Relaxed crystal structures

Sc2Ni3Be (P63/mmc), relaxed in r2SCAN:
{"group": "P6_3/mmc", "cell": {"a": 4.943, "c": 7.43}, "sites": [["Sc", "4f", "1/3", "2/3", 0.0566], ["Ni", "6h", 0.8352, 0.6704, 0.25], ["Be", "2a", 0, 0, 0]]}

Li2Ni3Si (P63/mmc), relaxed in r2SCAN:
{"group": "P6_3/mmc", "cell": {"a": 4.818, "c": 7.15}, "sites": [["Li", "4f", "1/3", "2/3", 0.0704], ["Ni", "6h", 0.8288, 0.6576, 0.25], ["Si", "2a", 0, 0, 0]]}
